Relaxed structures from a DFT study of these cases:
- MoO2Cl2 adsorbed on a full inhibitor layer of dichlorodimethylsilane (bound by SiMe2Cl2 + H* → SiC2H6Cl* + HCl; 2.6 per nm²) on amorphous Si3N4 with 4.3 NH2 and 4.3 NH per nm²
- the reaction N-H* + MoO2Cl2 → N-MoO2Cl* + HCl at a full inhibitor layer of dichlorodimethylsilane (bound by SiMe2Cl2 + H* → SiC2H6Cl* + HCl; 2.6 per nm²) on amorphous Si3N4 with 4.3 NH2 and 4.3 NH per nm²
- the reaction N-[C2H6ClSi]* + MoO2Cl2 → N-MoOCl2(O[C2H6ClSi])* at a full inhibitor layer of dichlorodimethylsilane (bound by SiMe2Cl2 + H* → SiC2H6Cl* + HCl; 2.6 per nm²) on amorphous Si3N4 with 4.3 NH2 and 4.3 NH per nm²
- MoO2Cl2 adsorbed on a full inhibitor layer of dichlorodimethylsilane (bound by SiMe2Cl2 + H* → SiC2H6Cl* + HCl; 2.6 per nm²), less one molecule per cell, on amorphous Si3N4 with 4.3 NH2 and 4.3 NH per nm²
- the reaction N-H* + MoO2Cl2 → N-MoO2Cl* + HCl at a full inhibitor layer of dichlorodimethylsilane (bound by SiMe2Cl2 + H* → SiC2H6Cl* + HCl; 2.6 per nm²), less one molecule per cell, on amorphous Si3N4 with 4.3 NH2 and 4.3 NH per nm²
- the reaction N-[C2H6ClSi]* + MoO2Cl2 → N-MoOCl2(O[C2H6ClSi])* at a full inhibitor layer of dichlorodimethylsilane (bound by SiMe2Cl2 + H* → SiC2H6Cl* + HCl; 2.6 per nm²), less one molecule per cell, on amorphous Si3N4 with 4.3 NH2 and 4.3 NH per nm²

They can include metastable forms and reference structures, such as a clean host or a free molecule. Learned potentials proposed many of the starting structures, and made any amorphous part.

A slab (C4Cl4H38MoN46O2Si33), relaxed in r2SCAN+rVV10 with the first 39 atoms held:
128
Lattice="10.7284 0 0 0.5929 10.8538 0 0 0 27.5" pbc="T T F"
H 2.188 4.547 6
H 5.754 2.33 6.18
H 10.494 4.261 6.169
H 3.997 7.335 6.398
H 6.981 8.052 6.417
H 3.483 2.948 6.589
H 6.258 10.457 6.727
H 5.228 4.859 6.786
Si 1.007 4.577 6.898
H 1.956 8.568 7.009
H 10.335 1.802 7.178
N 3.734 6.919 7.282
Si 5.192 1.868 7.478
N 3.711 2.662 7.536
N 8.811 6.255 7.483
H 2.967 10.382 7.474
N 5.474 0.144 7.553
H 8.732 0.884 7.605
H 11.187 8.916 7.608
N 0.959 6.191 7.706
Si 7.428 7.49 7.714
N 8.138 0.096 7.828
Si 4.791 5.75 7.882
Si 2.231 7.385 7.867
N 10.335 8.554 8.019
N 1.193 3.546 8.275
Si 10.277 6.88 8.401
N 3.258 10.443 8.433
Si 10.619 2.415 8.501
N 6.178 6.616 8.522
Si 6.697 0.455 8.707
N 6.376 2.136 8.839
Si 2.889 3.427 8.774
Si 9.291 9.658 8.783
Si 8.696 4.95 8.914
N 7.897 8.588 8.904
N 9.094 3.269 8.985
N 3.942 4.813 9.137
N 2.371 7.853 9.543
Si 2.27 0.795 9.611
N 0.55 1.147 9.558
Si 3.484 9.26 9.633
Si 7.494 3.031 9.846
N 9.797 5.963 9.795
N 7.276 4.748 9.895
N 3.101 2.251 9.975
N 4.982 8.633 9.996
Si 6.637 8.928 10.038
Si 6.425 6.208 10.221
N 7.104 10.538 10.344
N 9.645 10.539 10.298
Si 3.926 5.088 10.823
N 3.426 10.562 10.812
Si 10.529 0.267 10.874
Si 1.973 7.064 11.101
N 6.999 7.619 11.143
N 5.005 6.285 11.227
N 2.307 5.34 11.307
N 7.786 2.469 11.465
Si 10.016 5.76 11.463
Si 8.43 10.347 11.5
Si 3.67 2.441 11.596
N 4.646 3.785 11.59
Si 4.728 7.946 11.619
N 0.982 9.673 11.558
N 0.388 7.05 11.754
N 10.499 4.135 11.881
N 3.042 8.002 12.123
N 4.742 1.264 12.227
N 10.477 1.346 12.258
Si 9.416 2.763 12.296
N 8.995 8.873 12.319
Si 4.379 10.712 12.271
Si 1.44 4.242 12.384
Si 10.655 8.581 12.382
N 2.199 2.688 12.491
H 5.108 3.976 12.476
N 8.698 6.048 12.527
Si 6.445 1.774 12.568
Si 7.929 7.555 12.577
N 5.214 9.273 12.635
Si 2.149 9.371 12.804
N 7.327 0.343 12.88
Si 1.289 1.399 13.167
H 8.551 5.374 13.268
H 5.932 9.231 13.345
N 2.921 10.84 13.314
H 5.004 5.686 13.65
H 7.622 0.026 13.793
N 6.169 2.832 13.861
N 9.034 3.108 13.926
N 0.885 8.775 13.853
N 1.458 4.814 14.062
N 7.22 7.817 14.133
H 6.832 3.49 14.235
H 2.319 5.326 14.252
H 0.703 5.455 14.29
H 5.304 2.779 14.388
H 4.014 6.962 14.369
H 8.494 2.491 14.515
H 9.537 3.775 14.495
C 4.774 6.205 14.581
H 7.76 8.553 14.587
N 0.868 1.795 14.852
H 10.63 2.127 14.899
O 3.4 3.071 15.097
H 4.373 5.481 15.291
Si 6.293 6.952 15.31
H 0.885 0.946 15.414
H 9.654 6.961 15.435
Si 0.509 8.851 15.506
Cl 9.759 10.376 15.755
Cl 7.396 5.33 16.023
Mo 2.047 3.231 16.128
C 10.404 7.335 16.136
H 2.598 10.113 16.059
H 0.404 6.539 16.306
H 5.386 8.948 16.419
C 1.986 9.334 16.518
H 2.62 8.448 16.632
Cl 10.478 3.844 16.708
C 5.98 8.086 16.736
H 9.901 7.51 17.089
Cl 2.679 5.189 17.211
H 6.915 8.455 17.162
O 2.266 2.032 17.28
H 5.433 7.567 17.526
H 1.7 9.663 17.518

A slab (C4Cl4H38MoN46O2Si33), relaxed in r2SCAN+rVV10 with the first 39 atoms held:
128
Lattice="10.7284 0 0 0.5929 10.8538 0 0 0 27.5" pbc="T T F"
H 2.188 4.547 6
H 5.754 2.33 6.18
H 10.494 4.261 6.169
H 3.997 7.335 6.398
H 6.981 8.052 6.417
H 3.483 2.948 6.589
H 6.258 10.457 6.727
H 5.228 4.859 6.786
Si 1.007 4.577 6.898
H 1.956 8.568 7.009
H 10.335 1.802 7.178
N 3.734 6.919 7.282
Si 5.192 1.868 7.478
N 3.711 2.662 7.536
N 8.811 6.255 7.483
H 2.967 10.382 7.474
N 5.474 0.144 7.553
H 8.732 0.884 7.605
H 11.187 8.916 7.608
N 0.959 6.191 7.706
Si 7.428 7.49 7.714
N 8.138 0.096 7.828
Si 4.791 5.75 7.882
Si 2.231 7.385 7.867
N 10.335 8.554 8.019
N 1.193 3.546 8.275
Si 10.277 6.88 8.401
N 3.258 10.443 8.433
Si 10.619 2.415 8.501
N 6.178 6.616 8.522
Si 6.697 0.455 8.707
N 6.376 2.136 8.839
Si 2.889 3.427 8.774
Si 9.291 9.658 8.783
Si 8.696 4.95 8.914
N 7.897 8.588 8.904
N 9.094 3.269 8.985
N 3.942 4.813 9.137
N 2.371 7.853 9.543
Si 2.266 0.794 9.612
N 0.546 1.143 9.556
Si 3.483 9.261 9.635
Si 7.496 3.03 9.84
N 9.797 5.963 9.797
N 7.275 4.746 9.893
N 3.091 2.253 9.98
N 4.98 8.633 9.997
Si 6.636 8.927 10.038
Si 6.424 6.207 10.223
N 7.103 10.537 10.342
N 9.645 10.53 10.3
Si 3.924 5.091 10.822
N 3.42 10.561 10.815
Si 10.527 0.263 10.876
Si 1.971 7.065 11.101
N 6.997 7.618 11.14
N 5.006 6.284 11.234
N 2.302 5.34 11.291
N 7.794 2.458 11.448
Si 10.017 5.758 11.466
Si 8.427 10.339 11.5
Si 3.667 2.44 11.599
N 4.635 3.787 11.588
Si 4.728 7.946 11.621
N 0.977 9.669 11.564
N 0.389 7.047 11.764
N 10.512 4.14 11.895
N 3.04 8.002 12.127
N 4.742 1.264 12.223
N 10.48 1.348 12.254
Si 9.418 2.763 12.292
N 8.987 8.867 12.326
Si 4.371 10.715 12.274
Si 1.454 4.241 12.383
Si 10.648 8.578 12.386
Si 6.449 1.772 12.543
N 2.206 2.684 12.513
H 5.138 3.963 12.456
N 8.689 6.036 12.52
Si 7.923 7.544 12.577
N 5.211 9.277 12.633
Si 2.144 9.371 12.811
N 7.315 0.336 12.876
Si 1.276 1.407 13.184
H 8.593 5.385 13.292
N 2.911 10.842 13.318
H 5.907 9.228 13.362
H 4.948 5.613 13.749
H 7.62 0.035 13.79
N 6.206 2.888 13.79
N 9.012 3.112 13.906
N 0.875 8.774 13.861
H 6.906 3.534 14.116
N 1.581 4.811 14.056
N 7.203 7.794 14.13
H 2.548 5.089 14.224
H 1.02 5.641 14.244
H 5.409 2.807 14.408
H 4.001 6.953 14.415
H 8.457 2.491 14.476
H 9.589 3.703 14.495
H 7.71 8.559 14.574
C 4.747 6.19 14.653
N 0.79 1.753 14.877
H 10.506 1.664 14.961
Si 6.295 6.934 15.326
H 1.189 1 15.435
H 4.344 5.514 15.41
H 9.527 7.062 15.392
Si 11.192 8.872 15.504
Cl 3.535 2.665 15.594
Cl 9.725 10.423 15.734
O 10.487 4.089 16.044
Cl 7.402 5.314 16.031
H 2.6 10.035 16.048
C 10.279 7.392 16.112
Mo 1.331 3.469 16.268
H 10.958 6.557 16.289
H 5.405 8.947 16.413
C 1.926 9.334 16.546
C 6.003 8.091 16.739
H 2.5 8.424 16.748
H 9.767 7.595 17.055
H 6.943 8.469 17.147
Cl 2.344 5.325 17.219
H 5.466 7.588 17.546
H 1.627 9.756 17.506
O 1.171 2.413 17.562

A slab (C4Cl2H38N46Si33), relaxed in r2SCAN+rVV10 with the first 39 atoms held:
123
Lattice="10.7284 0 0 0.5929 10.8538 0 0 0 25" pbc="T T F"
H 2.188 4.547 6
H 5.754 2.33 6.18
H 10.494 4.261 6.169
H 3.997 7.335 6.398
H 6.981 8.052 6.418
H 3.483 2.948 6.589
H 6.258 10.457 6.727
H 5.228 4.859 6.786
Si 1.007 4.577 6.898
H 1.956 8.568 7.009
H 10.335 1.802 7.179
N 3.734 6.919 7.282
Si 5.192 1.868 7.478
N 3.711 2.662 7.536
N 8.811 6.255 7.483
H 2.967 10.382 7.474
N 5.474 0.144 7.553
H 8.732 0.884 7.606
H 11.187 8.916 7.608
N 0.959 6.191 7.706
Si 7.428 7.49 7.714
N 8.138 0.096 7.828
Si 4.791 5.75 7.882
Si 2.231 7.385 7.867
N 10.335 8.554 8.019
N 1.193 3.546 8.275
Si 10.277 6.88 8.401
N 3.258 10.443 8.433
Si 10.619 2.415 8.501
N 6.178 6.616 8.522
Si 6.697 0.455 8.707
N 6.376 2.136 8.839
Si 2.889 3.427 8.774
Si 9.291 9.658 8.783
Si 8.696 4.95 8.914
N 7.897 8.588 8.904
N 9.094 3.269 8.985
N 3.942 4.813 9.137
N 2.371 7.853 9.543
Si 2.258 0.794 9.615
N 0.537 1.14 9.56
Si 3.481 9.26 9.636
Si 7.496 3.031 9.845
N 9.787 5.976 9.786
N 7.274 4.746 9.891
N 3.068 2.263 10.001
N 4.98 8.629 9.995
Si 6.631 8.925 10.026
Si 6.419 6.203 10.223
N 7.097 10.534 10.347
N 9.645 10.527 10.302
Si 3.927 5.081 10.823
N 3.413 10.561 10.81
Si 10.524 0.268 10.891
Si 1.992 7.055 11.095
N 5.009 6.273 11.242
N 6.976 7.628 11.154
N 2.307 5.331 11.269
Si 10.034 5.738 11.44
N 7.783 2.464 11.465
Si 8.429 10.315 11.494
Si 3.643 2.441 11.629
N 4.64 3.773 11.595
Si 4.757 7.945 11.63
N 0.973 9.668 11.573
N 0.405 7.032 11.748
N 10.531 4.11 11.787
N 3.056 8.006 12.124
N 4.728 1.254 12.242
N 10.46 1.345 12.275
Si 9.434 2.787 12.277
N 8.996 8.843 12.317
Si 4.347 10.703 12.28
Si 1.447 4.259 12.394
Si 10.657 8.555 12.371
Si 6.442 1.75 12.536
H 5.117 3.981 12.466
N 8.701 6.004 12.489
N 2.219 2.7 12.604
Si 7.942 7.509 12.568
N 5.192 9.267 12.688
Si 2.146 9.364 12.812
N 7.266 0.281 12.875
H 6.114 9.431 13.063
Si 1.244 1.404 13.249
H 8.631 5.343 13.261
N 2.907 10.829 13.317
H 7.721 0.101 13.761
N 6.237 2.838 13.833
N 9.053 3.279 13.889
H 4.882 5.46 13.947
N 0.881 8.732 13.854
N 1.383 4.962 13.965
H 1.328 5.971 14.015
H 6.955 3.478 14.139
N 7.244 7.736 14.129
H 4 6.946 14.303
H 9.892 3.627 14.35
H 8.64 2.589 14.505
H 5.5 2.702 14.504
H 7.693 8.552 14.54
H 2.041 4.61 14.644
C 4.696 6.212 14.716
N 0.755 1.807 14.84
H 10.686 1.31 15.217
Si 6.265 6.982 15.323
H 9.697 6.828 15.447
H 1.49 1.832 15.533
Si 0.507 8.756 15.5
H 4.219 5.709 15.562
Cl 9.67 10.185 15.817
C 10.476 7.188 16.123
H 2.375 10.24 16.11
Cl 7.296 5.373 16.194
H 0.496 6.395 16.202
H 5.399 9.072 16.252
H 2.732 8.552 16.483
C 1.952 9.318 16.514
C 5.977 8.236 16.657
H 6.921 8.629 17.042
H 10.023 7.33 17.106
H 5.423 7.808 17.494
H 1.674 9.477 17.558

A slab (C4Cl2H38N46Si33), relaxed in r2SCAN+rVV10 with the first 39 atoms held:
123
Lattice="10.7284 0 0 0.5929 10.8538 0 0 0 25" pbc="T T F"
H 2.188 4.547 6
H 5.754 2.33 6.18
H 10.494 4.261 6.169
H 3.997 7.335 6.398
H 6.981 8.052 6.418
H 3.483 2.948 6.589
H 6.258 10.457 6.727
H 5.228 4.859 6.786
Si 1.007 4.577 6.898
H 1.956 8.568 7.009
H 10.335 1.802 7.179
N 3.734 6.919 7.282
Si 5.192 1.868 7.478
N 3.711 2.662 7.536
N 8.811 6.255 7.483
H 2.967 10.382 7.474
N 5.474 0.144 7.553
H 8.732 0.884 7.606
H 11.187 8.916 7.608
N 0.959 6.191 7.706
Si 7.428 7.49 7.714
N 8.138 0.096 7.828
Si 4.791 5.75 7.882
Si 2.231 7.385 7.867
N 10.335 8.554 8.019
N 1.193 3.546 8.275
Si 10.277 6.88 8.401
N 3.258 10.443 8.433
Si 10.619 2.415 8.501
N 6.178 6.616 8.522
Si 6.697 0.455 8.707
N 6.376 2.136 8.839
Si 2.889 3.427 8.774
Si 9.291 9.658 8.783
Si 8.696 4.95 8.914
N 7.897 8.588 8.904
N 9.094 3.269 8.985
N 3.942 4.813 9.137
N 2.371 7.853 9.543
Si 2.259 0.794 9.616
N 0.54 1.143 9.561
Si 3.484 9.258 9.634
Si 7.491 3.032 9.85
N 9.782 5.979 9.789
N 7.274 4.747 9.891
N 3.067 2.265 10.002
N 4.983 8.626 10
Si 6.635 8.92 10.029
Si 6.418 6.201 10.222
N 7.098 10.529 10.346
N 9.645 10.54 10.298
Si 3.929 5.08 10.826
N 3.412 10.556 10.808
Si 10.523 0.275 10.892
Si 1.996 7.053 11.094
N 6.995 7.614 11.146
N 5.01 6.276 11.242
N 2.306 5.33 11.263
Si 10.046 5.734 11.437
N 7.765 2.48 11.477
Si 8.431 10.322 11.489
Si 3.646 2.443 11.626
N 4.645 3.777 11.608
Si 4.75 7.945 11.634
N 0.977 9.674 11.566
N 0.411 7.032 11.749
N 10.531 4.105 11.795
N 3.056 8.005 12.126
N 4.73 1.247 12.209
N 10.46 1.348 12.281
Si 9.412 2.775 12.293
N 9.007 8.852 12.301
Si 4.35 10.702 12.272
Si 1.449 4.264 12.4
Si 10.663 8.56 12.365
H 5.107 4 12.484
N 8.71 6.005 12.503
Si 6.438 1.735 12.561
N 2.224 2.704 12.608
Si 7.957 7.522 12.557
N 5.194 9.265 12.688
Si 2.148 9.37 12.807
N 7.258 0.262 12.88
H 6.12 9.44 13.052
Si 1.248 1.408 13.243
N 2.91 10.835 13.314
H 8.904 5.595 13.411
H 7.807 0.183 13.728
N 0.886 8.739 13.849
N 6.119 2.739 13.918
N 8.949 3.025 13.932
N 1.428 5.001 13.955
H 4.954 5.423 13.983
H 1.46 6.011 13.995
H 8.397 3.856 14.096
N 7.28 7.747 14.127
H 4.074 6.92 14.322
H 5.259 2.514 14.397
H 9.758 3.047 14.549
H 7.678 8.6 14.516
H 6.866 2.916 14.571
H 2.012 4.593 14.667
C 4.766 6.184 14.74
N 0.735 1.823 14.828
H 10.728 1.248 15.224
Si 6.34 6.955 15.326
H 1.468 1.945 15.514
H 9.714 6.875 15.543
Si 0.549 8.777 15.505
H 4.286 5.691 15.591
Cl 9.73 10.208 15.839
Cl 7.427 5.332 16.118
H 2.427 10.271 16.075
H 0.555 6.405 16.178
C 10.546 7.211 16.164
H 5.493 9.008 16.348
H 2.811 8.582 16.411
C 2.024 9.341 16.477
C 6.086 8.162 16.708
H 7.038 8.547 17.08
H 10.165 7.35 17.178
H 5.556 7.703 17.544
H 1.778 9.481 17.531

A slab (C4Cl3H37MoN46O2Si33), relaxed in r2SCAN+rVV10 with the first 39 atoms held:
126
Lattice="10.7284 0 0 0.5929 10.8538 0 0 0 27.5" pbc="T T F"
H 2.188 4.547 6
H 5.754 2.33 6.18
H 10.494 4.261 6.169
H 3.997 7.335 6.398
H 6.981 8.052 6.417
H 3.483 2.948 6.589
H 6.258 10.457 6.727
H 5.228 4.859 6.786
Si 1.007 4.577 6.898
H 1.956 8.568 7.009
H 10.335 1.802 7.178
N 3.734 6.919 7.282
Si 5.192 1.868 7.478
N 3.711 2.662 7.536
N 8.811 6.255 7.483
H 2.967 10.382 7.474
N 5.474 0.144 7.553
H 8.732 0.884 7.605
H 11.187 8.916 7.608
N 0.959 6.191 7.706
Si 7.428 7.49 7.714
N 8.138 0.096 7.828
Si 4.791 5.75 7.882
Si 2.231 7.385 7.867
N 10.335 8.554 8.019
N 1.193 3.546 8.275
Si 10.277 6.88 8.401
N 3.258 10.443 8.433
Si 10.619 2.415 8.501
N 6.178 6.616 8.522
Si 6.697 0.455 8.707
N 6.376 2.136 8.839
Si 2.889 3.427 8.774
Si 9.291 9.658 8.783
Si 8.696 4.95 8.914
N 7.897 8.588 8.904
N 9.094 3.269 8.985
N 3.942 4.813 9.137
N 2.371 7.853 9.543
Si 2.268 0.796 9.621
N 0.547 1.152 9.571
Si 3.485 9.259 9.633
Si 7.492 3.035 9.843
N 9.781 5.976 9.793
N 7.273 4.746 9.889
N 3.084 2.267 10.001
N 4.98 8.619 9.997
Si 6.633 8.918 10.035
Si 6.421 6.201 10.22
N 7.098 10.532 10.342
N 9.647 10.545 10.292
Si 3.924 5.082 10.826
N 3.433 10.557 10.808
Si 10.522 0.278 10.894
Si 1.981 7.045 11.087
N 7.016 7.602 11.128
N 2.295 5.323 11.25
N 5.009 6.276 11.242
Si 10.026 5.745 11.448
N 7.763 2.49 11.474
Si 8.434 10.313 11.481
Si 3.636 2.451 11.633
N 4.64 3.787 11.642
Si 4.719 7.938 11.623
N 0.978 9.672 11.555
N 10.51 4.121 11.828
N 0.402 7.031 11.753
N 3.037 7.991 12.12
N 4.728 1.264 12.218
N 10.449 1.344 12.294
Si 9.416 2.777 12.299
N 9.01 8.855 12.297
Si 4.362 10.704 12.281
Si 1.445 4.267 12.407
Si 10.664 8.564 12.366
Si 6.439 1.712 12.523
H 5.019 4.052 12.545
N 8.693 6.023 12.522
N 2.202 2.699 12.584
Si 7.941 7.544 12.556
N 5.214 9.267 12.626
Si 2.149 9.369 12.796
N 7.283 0.269 12.858
Si 1.255 1.407 13.255
H 5.925 9.261 13.341
N 2.907 10.831 13.301
H 8.905 5.663 13.446
H 7.775 0.138 13.732
N 0.887 8.748 13.844
H 4.823 5.704 13.924
N 6.293 2.618 14.001
N 8.971 3.038 13.967
N 1.477 4.975 13.971
H 1.488 5.985 14.023
N 7.258 7.814 14.123
H 8.87 4.012 14.222
H 7.297 2.875 14.263
H 4.031 7.152 14.534
H 7.719 8.634 14.515
H 9.719 2.679 14.57
H 2.142 4.574 14.62
N 0.784 1.838 14.848
C 4.722 6.349 14.8
O 4.733 0.478 15.252
H 0.272 1.141 15.376
H 1.542 2.207 15.413
Si 6.353 7.019 15.356
Mo 5.202 2.088 15.476
O 3.776 3.023 15.528
Si 0.566 8.803 15.505
H 4.281 5.748 15.599
H 9.653 6.974 15.591
Cl 9.761 10.26 15.825
Cl 7.417 5.326 16.008
H 2.537 10.22 16.002
H 0.504 6.416 16.127
C 10.534 7.255 16.171
H 2.787 8.541 16.48
H 5.671 9.076 16.492
C 2.055 9.354 16.462
C 6.223 8.179 16.789
H 7.211 8.49 17.137
H 10.216 7.386 17.208
Cl 6.349 2.206 17.418
H 1.797 9.594 17.495
H 5.701 7.711 17.625

A slab (C4Cl2H38N46Si33), relaxed in r2SCAN+rVV10 with the first 39 atoms held:
123
Lattice="10.7284 0 0 0.5929 10.8538 0 0 0 25" pbc="T T F"
H 2.188 4.547 6
H 5.754 2.33 6.18
H 10.494 4.261 6.169
H 3.997 7.335 6.398
H 6.981 8.052 6.418
H 3.483 2.948 6.589
H 6.258 10.457 6.727
H 5.228 4.859 6.786
Si 1.007 4.577 6.898
H 1.956 8.568 7.009
H 10.335 1.802 7.179
N 3.734 6.919 7.282
Si 5.192 1.868 7.478
N 3.711 2.662 7.536
N 8.811 6.255 7.483
H 2.967 10.382 7.474
N 5.474 0.144 7.553
H 8.732 0.884 7.606
H 11.187 8.916 7.608
N 0.959 6.191 7.706
Si 7.428 7.49 7.714
N 8.138 0.096 7.828
Si 4.791 5.75 7.882
Si 2.231 7.385 7.867
N 10.335 8.554 8.019
N 1.193 3.546 8.275
Si 10.277 6.88 8.401
N 3.258 10.443 8.433
Si 10.619 2.415 8.501
N 6.178 6.616 8.522
Si 6.697 0.455 8.707
N 6.376 2.136 8.839
Si 2.889 3.427 8.774
Si 9.291 9.658 8.783
Si 8.696 4.95 8.914
N 7.897 8.588 8.904
N 9.094 3.269 8.985
N 3.942 4.813 9.137
N 2.371 7.853 9.543
Si 2.258 0.794 9.615
N 0.537 1.14 9.56
Si 3.481 9.26 9.636
Si 7.496 3.031 9.845
N 9.787 5.976 9.786
N 7.274 4.746 9.891
N 3.068 2.263 10.002
N 4.98 8.629 9.995
Si 6.631 8.925 10.026
Si 6.419 6.203 10.223
N 7.097 10.534 10.347
N 9.645 10.528 10.302
Si 3.927 5.081 10.823
N 3.413 10.561 10.81
Si 10.524 0.268 10.891
Si 1.992 7.054 11.096
N 5.009 6.273 11.242
N 6.976 7.628 11.154
N 2.307 5.331 11.269
Si 10.034 5.739 11.44
N 7.783 2.464 11.465
Si 8.429 10.316 11.493
Si 3.643 2.441 11.629
N 4.641 3.773 11.595
Si 4.757 7.945 11.63
N 0.973 9.668 11.572
N 0.405 7.032 11.748
N 10.531 4.11 11.788
N 3.056 8.006 12.124
N 4.728 1.254 12.242
N 10.461 1.345 12.275
Si 9.434 2.787 12.277
N 8.996 8.843 12.316
Si 4.347 10.703 12.28
Si 1.446 4.259 12.395
Si 10.657 8.555 12.37
Si 6.442 1.751 12.536
H 5.119 3.981 12.465
N 8.701 6.005 12.489
N 2.22 2.701 12.606
Si 7.942 7.509 12.568
N 5.192 9.267 12.687
Si 2.146 9.364 12.811
N 7.266 0.281 12.875
H 6.114 9.431 13.063
Si 1.244 1.404 13.25
H 8.629 5.342 13.26
N 2.907 10.829 13.317
H 7.721 0.101 13.761
N 6.238 2.839 13.832
N 9.053 3.279 13.89
N 0.881 8.733 13.853
N 1.379 4.958 13.968
H 4.884 5.45 13.956
H 1.292 5.966 14.013
H 6.958 3.477 14.139
N 7.243 7.736 14.128
H 4.001 6.94 14.297
H 9.894 3.623 14.35
H 8.641 2.587 14.504
H 5.503 2.702 14.507
H 7.693 8.552 14.541
H 2.074 4.639 14.626
C 4.696 6.209 14.717
N 0.751 1.805 14.84
H 10.69 1.3 15.22
Si 6.264 6.983 15.323
H 9.711 6.816 15.446
H 1.486 1.85 15.532
Si 0.507 8.756 15.5
H 4.217 5.715 15.568
Cl 9.666 10.181 15.816
C 10.483 7.185 16.125
H 2.365 10.251 16.113
Cl 7.296 5.377 16.197
H 0.508 6.399 16.213
H 5.394 9.074 16.247
H 2.737 8.563 16.475
C 1.95 9.324 16.513
C 5.974 8.24 16.654
H 6.917 8.634 17.04
H 10.022 7.329 17.104
H 5.42 7.812 17.492
H 1.674 9.474 17.558

A slab (C4Cl4H38MoN46O2Si33), relaxed in r2SCAN+rVV10 with the first 39 atoms held:
128
Lattice="10.7284 0 0 0.5929 10.8538 0 0 0 27.5" pbc="T T F"
H 2.188 4.547 6
H 5.754 2.33 6.18
H 10.494 4.261 6.169
H 3.997 7.335 6.398
H 6.981 8.052 6.417
H 3.483 2.948 6.589
H 6.258 10.457 6.727
H 5.228 4.859 6.786
Si 1.007 4.577 6.898
H 1.956 8.568 7.009
H 10.335 1.802 7.178
N 3.734 6.919 7.282
Si 5.192 1.868 7.478
N 3.711 2.662 7.536
N 8.811 6.255 7.483
H 2.967 10.382 7.474
N 5.474 0.144 7.553
H 8.732 0.884 7.605
H 11.187 8.916 7.608
N 0.959 6.191 7.706
Si 7.428 7.49 7.714
N 8.138 0.096 7.828
Si 4.791 5.75 7.882
Si 2.231 7.385 7.867
N 10.335 8.554 8.019
N 1.193 3.546 8.275
Si 10.277 6.88 8.401
N 3.258 10.443 8.433
Si 10.619 2.415 8.501
N 6.178 6.616 8.522
Si 6.697 0.455 8.707
N 6.376 2.136 8.839
Si 2.889 3.427 8.774
Si 9.291 9.658 8.783
Si 8.696 4.95 8.914
N 7.897 8.588 8.904
N 9.094 3.269 8.985
N 3.942 4.813 9.137
N 2.371 7.853 9.543
Si 2.255 0.79 9.617
N 0.534 1.128 9.55
Si 3.491 9.255 9.622
Si 7.497 3.03 9.841
N 9.788 5.986 9.795
N 7.276 4.744 9.888
N 3.072 2.252 9.992
N 4.989 8.634 9.991
Si 6.645 8.924 10.04
Si 6.43 6.202 10.219
N 7.106 10.534 10.346
N 9.647 10.507 10.319
Si 3.924 5.089 10.825
N 3.41 10.542 10.815
Si 10.515 0.288 10.896
Si 1.974 7.05 11.103
N 7.012 7.61 11.133
N 5.012 6.282 11.228
N 2.304 5.338 11.299
N 7.797 2.463 11.453
Si 10.005 5.75 11.456
Si 8.425 10.327 11.515
Si 3.652 2.455 11.617
N 4.652 3.781 11.57
Si 4.742 7.942 11.606
N 0.943 9.683 11.62
N 10.503 4.127 11.797
N 0.388 7.048 11.784
N 3.05 7.997 12.109
N 4.75 1.277 12.224
N 10.5 1.369 12.257
Si 9.44 2.773 12.282
Si 4.398 10.723 12.259
H 5.16 3.957 12.434
Si 1.417 4.252 12.401
Si 10.631 8.561 12.406
N 8.968 8.851 12.392
Si 6.467 1.776 12.542
N 8.678 6.013 12.51
N 2.224 2.718 12.573
Si 7.893 7.508 12.599
N 5.249 9.283 12.597
Si 2.211 9.398 12.736
N 7.368 0.368 12.88
Si 1.284 1.412 13.262
H 8.606 5.372 13.295
N 2.946 10.845 13.296
H 5.79 9.162 13.444
H 4.898 5.333 13.727
N 6.216 2.891 13.801
H 8.046 10.789 13.786
N 9.076 3.185 13.916
N 0.972 8.752 13.884
N 1.24 4.805 14.021
N 7.082 7.684 14.12
H 6.993 3.411 14.187
H 0.698 5.64 14.214
H 3.897 6.723 14.18
H 9.808 3.737 14.351
H 8.818 2.428 14.539
H 5.485 2.72 14.475
C 4.634 6.003 14.541
H 2.064 4.821 14.607
H 7.691 8.296 14.668
N 0.861 1.612 14.906
H 0.656 2.546 15.23
H 4.173 5.413 15.336
Si 6.131 6.798 15.269
H 1.497 1.147 15.541
Mo 1.08 8.736 15.729
Cl 9.804 7.305 15.785
O 2.578 9.493 15.923
Cl 7.191 5.188 16.096
Cl 7.282 0 16.193
H 5.114 8.762 16.346
O 10.751 10.008 16.577
Cl 2.023 6.829 16.709
C 5.73 7.922 16.68
H 6.636 8.317 17.142
H 9.654 2.097 17.154
H 5.163 7.376 17.436
Si 9.52 10.634 17.456
C 9.4 1.474 18.013
H 8.845 8.469 18.375
H 8.583 1.954 18.555
H 10.271 1.429 18.67
C 9.05 9.455 18.795
H 8.164 9.8 19.331
H 9.868 9.355 19.512
